Relaxed structures from a DFT study of CNH2 adsorbed on Ru(10-15)

They can include metastable forms and reference structures, such as a clean host or a free molecule. Learned potentials proposed many of the starting structures, and made any amorphous part.

A slab (CH2NRu80), relaxed in rev-vdW-DF2 with the first 40 atoms held:
84
Lattice="12.5651 0 0 -1.1695 10.7792 0 0 0 22.5" pbc="T T F"
Ru 6.883 0.747 6
Ru 6.591 3.442 6
Ru 6.299 6.136 6
Ru 6.006 8.831 6
Ru 0.308 0.034 6.134
Ru 0.016 2.728 6.134
Ru -0.276 5.423 6.134
Ru -0.569 8.118 6.134
Ru 4.544 1.856 6.804
Ru 4.252 4.551 6.804
Ru 3.96 7.246 6.804
Ru 3.667 9.941 6.804
Ru 10.535 1.143 6.937
Ru 10.242 3.838 6.937
Ru 9.95 6.533 6.937
Ru 9.657 9.227 6.937
Ru 2.498 0.271 7.607
Ru 2.205 2.966 7.607
Ru 1.913 5.661 7.607
Ru 1.621 8.355 7.607
Ru 8.196 2.252 7.741
Ru 7.903 4.947 7.741
Ru 7.611 7.642 7.741
Ru 7.318 10.337 7.741
Ru 0.159 1.381 8.411
Ru -0.134 4.075 8.411
Ru -0.426 6.77 8.411
Ru -0.718 9.465 8.411
Ru 6.149 0.667 8.544
Ru 5.857 3.362 8.544
Ru 5.564 6.057 8.544
Ru 5.272 8.752 8.544
Ru 10.385 2.49 9.214
Ru 10.092 5.185 9.214
Ru 9.8 7.88 9.214
Ru 9.508 10.574 9.214
Ru 3.81 1.777 9.348
Ru 3.518 4.471 9.348
Ru 3.225 7.166 9.348
Ru 2.933 9.861 9.348
Ru 8.334 0.907 10.002
Ru 8.059 3.601 10.01
Ru 7.75 6.292 10.002
Ru 7.453 8.989 9.998
Ru 1.769 0.194 10.122
Ru 1.472 2.887 10.113
Ru 1.182 5.578 10.114
Ru 0.891 8.274 10.123
Ru 5.997 2.021 10.799
Ru 5.705 4.704 10.802
Ru 5.416 7.411 10.81
Ru 5.122 10.094 10.811
Ru 11.978 1.294 10.942
Ru 11.668 3.993 10.942
Ru 11.39 6.696 10.943
Ru 11.114 9.385 10.916
Ru 3.632 3.122 11.643
Ru 3.045 8.514 11.647
Ru 3.925 0.417 11.658
Ru 9.626 2.396 11.741
Ru 9.33 5.113 11.74
Ru 3.343 5.819 11.653
Ru 9.068 7.784 11.723
Ru 8.773 10.511 11.723
Ru 1.592 1.548 12.33
Ru 1.272 4.228 12.329
Ru 1.009 6.909 12.332
Ru 0.689 9.618 12.338
Ru 7.523 0.844 12.473
Ru 7.267 3.516 12.474
Ru 6.942 6.182 12.474
Ru 6.712 8.91 12.548
Ru 11.905 2.645 13.085
Ru 11.607 5.36 13.085
Ru 11.24 8.066 13.102
Ru 10.955 10.702 13.101
Ru 5.312 1.94 13.232
Ru 5.022 4.636 13.235
Ru 4.722 7.324 13.238
Ru 4.429 10.029 13.241
C 9.356 9.194 13.288
N 8.241 9.074 14.221
H 8.268 8.226 14.8
H 8.087 9.908 14.801

A slab (CH2NRu80), relaxed in rev-vdW-DF2 with the first 40 atoms held:
84
Lattice="12.5651 0 0 -1.1695 10.7792 0 0 0 22.5" pbc="T T F"
Ru 6.883 0.747 6
Ru 6.591 3.442 6
Ru 6.299 6.136 6
Ru 6.006 8.831 6
Ru 0.308 0.034 6.134
Ru 0.016 2.728 6.134
Ru -0.276 5.423 6.134
Ru -0.569 8.118 6.134
Ru 4.544 1.856 6.804
Ru 4.252 4.551 6.804
Ru 3.96 7.246 6.804
Ru 3.667 9.941 6.804
Ru 10.535 1.143 6.937
Ru 10.242 3.838 6.937
Ru 9.95 6.533 6.937
Ru 9.657 9.227 6.937
Ru 2.498 0.271 7.607
Ru 2.205 2.966 7.607
Ru 1.913 5.661 7.607
Ru 1.621 8.355 7.607
Ru 8.196 2.252 7.741
Ru 7.903 4.947 7.741
Ru 7.611 7.642 7.741
Ru 7.318 10.337 7.741
Ru 0.159 1.381 8.411
Ru -0.134 4.075 8.411
Ru -0.426 6.77 8.411
Ru -0.718 9.465 8.411
Ru 6.149 0.667 8.544
Ru 5.857 3.362 8.544
Ru 5.564 6.057 8.544
Ru 5.272 8.752 8.544
Ru 10.385 2.49 9.214
Ru 10.092 5.185 9.214
Ru 9.8 7.88 9.214
Ru 9.508 10.574 9.214
Ru 3.81 1.777 9.348
Ru 3.518 4.471 9.348
Ru 3.225 7.166 9.348
Ru 2.933 9.861 9.348
Ru 8.332 0.915 10.007
Ru 8.053 3.607 10.007
Ru 7.762 6.304 10.014
Ru 7.448 8.983 9.993
Ru 1.766 0.192 10.114
Ru 1.473 2.88 10.119
Ru 1.188 5.577 10.109
Ru 0.891 8.277 10.114
Ru 5.993 2.026 10.794
Ru 5.701 4.702 10.8
Ru 5.425 7.412 10.802
Ru 5.13 10.096 10.805
Ru 11.974 1.277 10.95
Ru 11.674 3.991 10.931
Ru 11.382 6.681 10.937
Ru 11.111 9.382 10.945
Ru 3.636 3.127 11.639
Ru 3.351 5.81 11.65
Ru 3.052 8.509 11.636
Ru 3.926 0.431 11.652
Ru 9.622 2.412 11.738
Ru 9.332 5.112 11.744
Ru 8.762 10.561 11.705
Ru 9.085 7.781 11.801
Ru 1.56 1.516 12.345
Ru 1.284 4.221 12.321
Ru 1.008 6.918 12.319
Ru 0.722 9.628 12.328
Ru 7.52 0.857 12.475
Ru 7.267 3.52 12.472
Ru 6.947 6.177 12.479
Ru 6.662 8.918 12.599
Ru 11.887 2.665 13.086
Ru 11.602 5.333 13.084
Ru 11.411 8.008 13.091
Ru 10.992 10.692 13.142
Ru 5.31 1.949 13.231
Ru 5.024 4.638 13.238
Ru 4.735 7.332 13.234
C 8.595 9.189 13.179
Ru 4.433 10.032 13.233
N 9.3 9.659 14.352
H 8.763 10.381 14.85
H 9.561 8.911 15.01

A slab (CH2NRu80), relaxed in rev-vdW-DF2 with the first 40 atoms held:
84
Lattice="12.5651 0 0 -1.1695 10.7792 0 0 0 22.5" pbc="T T F"
Ru 6.883 0.747 6
Ru 6.591 3.442 6
Ru 6.299 6.136 6
Ru 6.006 8.831 6
Ru 0.308 0.034 6.134
Ru 0.016 2.728 6.134
Ru -0.276 5.423 6.134
Ru -0.569 8.118 6.134
Ru 4.544 1.856 6.804
Ru 4.252 4.551 6.804
Ru 3.96 7.246 6.804
Ru 3.667 9.941 6.804
Ru 10.535 1.143 6.937
Ru 10.242 3.838 6.937
Ru 9.95 6.533 6.937
Ru 9.657 9.227 6.937
Ru 2.498 0.271 7.607
Ru 2.205 2.966 7.607
Ru 1.913 5.661 7.607
Ru 1.621 8.355 7.607
Ru 8.196 2.252 7.741
Ru 7.903 4.947 7.741
Ru 7.611 7.642 7.741
Ru 7.318 10.337 7.741
Ru 0.159 1.381 8.411
Ru -0.134 4.075 8.411
Ru -0.426 6.77 8.411
Ru -0.718 9.465 8.411
Ru 6.149 0.667 8.544
Ru 5.857 3.362 8.544
Ru 5.564 6.057 8.544
Ru 5.272 8.752 8.544
Ru 10.385 2.49 9.214
Ru 10.092 5.185 9.214
Ru 9.8 7.88 9.214
Ru 9.508 10.574 9.214
Ru 3.81 1.777 9.348
Ru 3.518 4.471 9.348
Ru 3.225 7.166 9.348
Ru 2.933 9.861 9.348
Ru 8.349 0.908 10.009
Ru 8.045 3.599 9.99
Ru 7.763 6.293 10.011
Ru 7.474 8.991 10.01
Ru 1.767 0.188 10.111
Ru 1.466 2.893 10.13
Ru 1.178 5.574 10.124
Ru 0.893 8.282 10.107
Ru 6.004 2.013 10.793
Ru 5.705 4.708 10.797
Ru 5.418 7.408 10.795
Ru 5.132 10.101 10.792
Ru 11.975 1.287 10.932
Ru 11.681 4.004 10.934
Ru 11.386 6.698 10.912
Ru 11.087 9.379 10.936
Ru 3.922 0.426 11.647
Ru 3.621 3.121 11.649
Ru 3.331 5.813 11.646
Ru 3.047 8.506 11.647
Ru 9.621 2.411 11.743
Ru 9.328 5.102 11.75
Ru 9.049 7.793 11.74
Ru 8.754 10.499 11.746
Ru 1.595 1.486 12.319
Ru 1.012 6.972 12.31
Ru 0.706 9.613 12.317
Ru 1.356 4.227 12.407
Ru 7.547 0.821 12.472
Ru 7.258 3.513 12.468
Ru 6.961 6.209 12.47
Ru 6.672 8.903 12.47
Ru 11.77 2.535 13.141
Ru 11.492 5.432 13.141
Ru 11.316 8.023 13.084
Ru 11.026 10.702 13.086
Ru 5.322 1.942 13.229
Ru 5.013 4.635 13.23
Ru 4.739 7.33 13.232
Ru 4.441 10.024 13.225
C 0.154 4.126 13.996
N 0.057 3.267 15.103
H 0.911 2.802 15.421
H 11.988 3.529 15.862

A slab (CH2NRu80), relaxed in rev-vdW-DF2 with the first 40 atoms held:
84
Lattice="12.5651 0 0 -1.1695 10.7792 0 0 0 22.5" pbc="T T F"
Ru 6.883 0.747 6
Ru 6.591 3.442 6
Ru 6.299 6.136 6
Ru 6.006 8.831 6
Ru 0.308 0.034 6.134
Ru 0.016 2.728 6.134
Ru -0.276 5.423 6.134
Ru -0.569 8.118 6.134
Ru 4.544 1.856 6.804
Ru 4.252 4.551 6.804
Ru 3.96 7.246 6.804
Ru 3.667 9.941 6.804
Ru 10.535 1.143 6.937
Ru 10.242 3.838 6.937
Ru 9.95 6.533 6.937
Ru 9.657 9.227 6.937
Ru 2.498 0.271 7.607
Ru 2.205 2.966 7.607
Ru 1.913 5.661 7.607
Ru 1.621 8.355 7.607
Ru 8.196 2.252 7.741
Ru 7.903 4.947 7.741
Ru 7.611 7.642 7.741
Ru 7.318 10.337 7.741
Ru 0.159 1.381 8.411
Ru -0.134 4.075 8.411
Ru -0.426 6.77 8.411
Ru -0.718 9.465 8.411
Ru 6.149 0.667 8.544
Ru 5.857 3.362 8.544
Ru 5.564 6.057 8.544
Ru 5.272 8.752 8.544
Ru 10.385 2.49 9.214
Ru 10.092 5.185 9.214
Ru 9.8 7.88 9.214
Ru 9.508 10.574 9.214
Ru 3.81 1.777 9.348
Ru 3.518 4.471 9.348
Ru 3.225 7.166 9.348
Ru 2.933 9.861 9.348
Ru 8.33 0.905 9.998
Ru 8.042 3.602 10.002
Ru 7.766 6.296 10.01
Ru 7.457 8.987 10.002
Ru 1.768 0.189 10.123
Ru 1.477 2.889 10.122
Ru 1.18 5.582 10.114
Ru 0.889 8.273 10.114
Ru 5.999 2.009 10.811
Ru 5.705 4.716 10.799
Ru 5.413 7.399 10.802
Ru 5.123 10.106 10.81
Ru 11.991 1.3 10.916
Ru 11.685 3.989 10.942
Ru 11.376 6.688 10.943
Ru 11.098 9.39 10.943
Ru 3.921 0.429 11.647
Ru 3.339 5.817 11.643
Ru 9.65 2.427 11.723
Ru 3.633 3.112 11.658
Ru 9.333 5.091 11.741
Ru 9.038 7.808 11.74
Ru 3.05 8.513 11.652
Ru 8.775 10.479 11.724
Ru 1.566 1.533 12.338
Ru 1.299 4.242 12.33
Ru 0.98 6.923 12.329
Ru 0.716 9.604 12.331
Ru 7.588 0.825 12.547
Ru 7.23 3.539 12.472
Ru 6.975 6.211 12.474
Ru 6.65 8.877 12.474
Ru 11.832 2.618 13.101
Ru 11.612 5.34 13.085
Ru 11.315 8.055 13.085
Ru 10.947 10.761 13.102
Ru 5.306 1.944 13.241
Ru 5.019 4.635 13.232
Ru 4.729 7.33 13.235
Ru 4.429 10.019 13.238
C 10.232 1.11 13.288
N 9.116 0.99 14.221
H 9.143 0.142 14.801
H 8.962 1.823 14.801

A slab (CH2NRu80), relaxed in rev-vdW-DF2 with the first 40 atoms held:
84
Lattice="12.5651 0 0 -1.1695 10.7792 0 0 0 22.5" pbc="T T F"
Ru 6.883 0.747 6
Ru 6.591 3.442 6
Ru 6.299 6.136 6
Ru 6.006 8.831 6
Ru 0.308 0.034 6.134
Ru 0.016 2.728 6.134
Ru -0.276 5.423 6.134
Ru -0.569 8.118 6.134
Ru 4.544 1.856 6.804
Ru 4.252 4.551 6.804
Ru 3.96 7.246 6.804
Ru 3.667 9.941 6.804
Ru 10.535 1.143 6.937
Ru 10.242 3.838 6.937
Ru 9.95 6.533 6.937
Ru 9.657 9.227 6.937
Ru 2.498 0.271 7.607
Ru 2.205 2.966 7.607
Ru 1.913 5.661 7.607
Ru 1.621 8.355 7.607
Ru 8.196 2.252 7.741
Ru 7.903 4.947 7.741
Ru 7.611 7.642 7.741
Ru 7.318 10.337 7.741
Ru 0.159 1.381 8.411
Ru -0.134 4.075 8.411
Ru -0.426 6.77 8.411
Ru -0.718 9.465 8.411
Ru 6.149 0.667 8.544
Ru 5.857 3.362 8.544
Ru 5.564 6.057 8.544
Ru 5.272 8.752 8.544
Ru 10.385 2.49 9.214
Ru 10.092 5.185 9.214
Ru 9.8 7.88 9.214
Ru 9.508 10.574 9.214
Ru 3.81 1.777 9.348
Ru 3.518 4.471 9.348
Ru 3.225 7.166 9.348
Ru 2.933 9.861 9.348
Ru 8.349 0.907 10.004
Ru 8.056 3.601 10.005
Ru 7.764 6.294 10.004
Ru 7.47 8.991 10.007
Ru 1.757 0.191 10.109
Ru 1.475 2.886 10.114
Ru 1.172 5.578 10.11
Ru 0.892 8.276 10.114
Ru 5.999 2.022 10.8
Ru 5.709 4.704 10.799
Ru 5.412 7.401 10.792
Ru 5.119 10.102 10.792
Ru 11.968 1.298 10.933
Ru 11.674 3.993 10.933
Ru 11.381 6.691 10.934
Ru 11.091 9.381 10.933
Ru 3.897 0.408 11.617
Ru 3.632 3.121 11.642
Ru 3.309 5.826 11.616
Ru 9.629 2.404 11.742
Ru 9.335 5.106 11.742
Ru 9.04 7.798 11.739
Ru 3.055 8.511 11.657
Ru 8.751 10.492 11.739
Ru 1.58 1.535 12.319
Ru 1.286 4.227 12.319
Ru 0.987 6.926 12.323
Ru 0.698 9.614 12.324
Ru 7.568 0.803 12.46
Ru 7.299 3.518 12.516
Ru 6.979 6.232 12.46
Ru 6.663 8.903 12.468
Ru 11.881 2.651 13.081
Ru 11.594 5.348 13.077
Ru 11.297 8.044 13.082
Ru 11.011 10.739 13.078
Ru 4.741 7.316 13.224
Ru 4.447 10.041 13.224
Ru 5.355 1.919 13.266
Ru 5.056 4.664 13.265
C 6.066 3.387 14.425
N 6.536 3.436 15.68
H 6.88 2.6 16.148
H 6.688 4.326 16.152
